Relaxed structures: Ia-3 Gd2O3(110) on Fm-3m Cs2TeCl6(110)

2 cells of Gd2O3(110) on 2 of Cs2TeCl6(110), with [001] along [001]; the film is strained by −3.1% and −3.1% in the plane and +2.7% along its normal. The learned potential PET-MAD placed the film on the substrate, for up to three pairs of terminations. DFT then relaxed up to 6 Å on each side of the interface, with the rest of the substrate held and the rest of the film rigid, and the same atoms of each slab alone.

The strained slab of Ia-3 Gd2O3(110) alone (80 Gd and 120 O atoms), relaxed in r2SCAN+rVV10:
200
Lattice="0 10.3828 0 -14.6835 0 0 0 0 30.72" pbc="T T F"
O -3.708 1.741 6.396
O -11.05 6.933 6.396
Gd -13.235 0.557 6.535
O -0.226 2.008 6.465
Gd -5.894 5.749 6.535
O -7.568 7.199 6.465
O -7.304 1.287 6.59
O -3.929 4.775 6.631
O -14.646 6.479 6.59
O -11.271 9.966 6.631
Gd -1.967 0.478 6.749
Gd -9.309 5.67 6.749
Gd -9.293 0.54 6.814
Gd -1.952 5.732 6.814
Gd -5.345 0.434 6.97
O -10.921 4.113 6.961
Gd -12.687 5.626 6.97
O -3.579 9.304 6.961
O -7.403 4.394 7.067
O -0.061 9.585 7.067
Gd -3.612 3.104 8.161
Gd -10.954 8.295 8.161
O -1.672 4.347 8.447
O -9.014 9.538 8.447
O -12.864 1.419 8.481
O -9.487 1.886 8.465
Gd -7.418 2.748 8.537
O -5.523 6.611 8.481
O -2.146 7.077 8.465
Gd -0.076 7.94 8.537
Gd -0.124 2.725 8.586
Gd -7.465 7.917 8.586
O -2.064 1.441 8.733
O -5.382 1.866 8.723
O -9.406 6.633 8.733
O -12.724 7.058 8.723
O -13.261 4.311 8.758
O -5.92 9.503 8.758
Gd -11.335 3.089 8.879
Gd -3.993 8.28 8.879
O -7.407 4.298 10.226
O -0.066 9.49 10.226
Gd -9.501 0.408 10.316
O -3.941 4.089 10.298
Gd -2.159 5.6 10.316
O -11.283 9.28 10.298
O -10.966 4.602 10.496
O -3.624 9.793 10.497
Gd -12.958 0.446 10.566
Gd -5.607 0.475 10.565
O -7.596 1.508 10.619
Gd -5.617 5.637 10.566
Gd -12.948 5.666 10.565
O -0.255 6.7 10.619
Gd -1.729 0.497 10.81
O -14.642 2.009 10.775
Gd -9.071 5.689 10.81
O -7.3 7.2 10.775
O -11.152 1.783 10.889
O -3.811 6.974 10.889
Gd -7.227 3.05 12.245
Gd -14.569 8.242 12.245
O -13.179 4.214 12.345
O -5.838 9.405 12.345
O -5.312 1.797 12.409
O -1.858 4.688 12.364
O -12.654 6.989 12.409
O -9.2 9.879 12.364
Gd -11.124 3.36 12.506
Gd -3.78 3.409 12.504
Gd -11.122 8.601 12.504
Gd -3.782 8.552 12.506
O -2.247 1.791 12.602
O -5.701 4.676 12.644
O -9.589 6.983 12.602
O -13.043 9.867 12.644
O -9.068 4.199 12.667
O -1.726 9.391 12.667
Gd -0.331 3.057 12.764
Gd -7.672 8.248 12.764
O -11.063 1.798 14.126
O -3.721 6.989 14.126
Gd -5.826 0.494 14.195
O -7.588 1.993 14.226
Gd -13.168 5.686 14.195
O -0.247 7.185 14.226
O -14.639 1.505 14.367
O -7.297 6.696 14.367
Gd -9.282 0.462 14.45
Gd -1.94 0.46 14.451
O -11.269 4.61 14.536
Gd -9.281 5.652 14.451
Gd -1.94 5.654 14.45
O -3.927 9.802 14.536
Gd -12.738 0.43 14.706
O -3.634 4.121 14.674
Gd -5.396 5.621 14.706
O -10.976 9.313 14.674
O -0.162 4.317 14.774
O -7.504 9.509 14.774
Gd -10.893 3.057 16.137
Gd -3.551 8.249 16.137
O -2.154 1.915 16.234
O -9.495 7.106 16.234
O -5.521 1.441 16.258
O -8.974 4.321 16.3
O -12.863 6.632 16.258
O -1.632 9.512 16.3
Gd -7.442 2.705 16.397
Gd -0.098 2.757 16.394
Gd -7.44 7.948 16.394
Gd -0.101 7.897 16.397
O -9.364 1.425 16.537
O -5.91 4.319 16.494
O -2.023 6.617 16.537
O -13.252 9.51 16.494
O -12.728 1.904 16.555
O -5.386 7.095 16.555
Gd -3.994 3.068 16.656
Gd -11.336 8.259 16.656
O -0.042 4.31 18.018
O -7.383 9.501 18.018
Gd -2.157 0.436 18.082
O -11.265 4.119 18.113
Gd -9.498 5.627 18.082
O -3.923 9.31 18.113
Gd -12.953 0.465 18.342
Gd -5.609 0.461 18.341
O -3.628 4.616 18.264
Gd -12.951 5.653 18.341
Gd -5.612 5.657 18.342
O -10.97 9.807 18.264
O -0.255 1.502 18.422
O -7.597 6.694 18.422
Gd -9.063 0.487 18.6
O -7.298 1.995 18.57
Gd -1.721 5.678 18.6
O -14.639 7.186 18.57
O -3.838 1.805 18.663
O -11.18 6.997 18.663
Gd -14.564 3.078 19.983
Gd -7.222 8.269 19.983
O -12.631 1.81 20.129
O -5.832 4.196 20.065
O -9.174 4.659 20.081
O -5.289 7.002 20.129
O -13.174 9.387 20.065
O -1.832 9.85 20.081
Gd -11.118 3.413 20.229
Gd -3.758 3.372 20.238
Gd -11.1 8.563 20.238
Gd -3.776 8.604 20.229
O -9.592 1.81 20.345
O -2.25 7.001 20.345
O -1.714 4.226 20.401
O -13.044 4.707 20.416
O -9.056 9.418 20.401
O -5.702 9.899 20.416
Gd -7.676 3.046 20.469
Gd -0.334 8.237 20.469
O -3.689 1.788 21.848
O -11.031 6.979 21.848
Gd -13.144 0.47 21.871
O -0.249 1.944 21.869
Gd -5.803 5.661 21.871
O -7.591 7.136 21.869
O -7.307 1.51 22.108
O -14.649 6.701 22.108
Gd -1.932 0.441 22.169
Gd -9.312 0.453 22.247
O -3.928 4.59 22.205
Gd -9.273 5.632 22.169
Gd -1.97 5.644 22.247
O -11.27 9.781 22.205
O -10.962 4.101 22.376
O -3.62 9.292 22.376
Gd -5.405 0.434 22.519
O -7.485 4.304 22.476
Gd -12.746 5.625 22.519
O -0.143 9.495 22.476
Gd -3.468 2.965 23.726
Gd -10.809 8.156 23.726
O -12.835 1.442 23.832
O -1.613 4.18 23.77
O -5.493 6.634 23.832
O -8.955 9.371 23.77
Gd -7.426 2.736 23.899
Gd -0.112 2.671 23.936
Gd -7.454 7.862 23.936
Gd -0.084 7.927 23.899
O -9.454 2.016 23.974
O -2.112 7.208 23.974
Gd -11.418 2.95 24.148
O -13.183 4.213 24.117
Gd -4.076 8.142 24.148
O -5.841 9.405 24.117
O -1.948 1.393 24.152
O -5.42 2.125 24.175
O -9.29 6.584 24.152
O -12.762 7.316 24.175
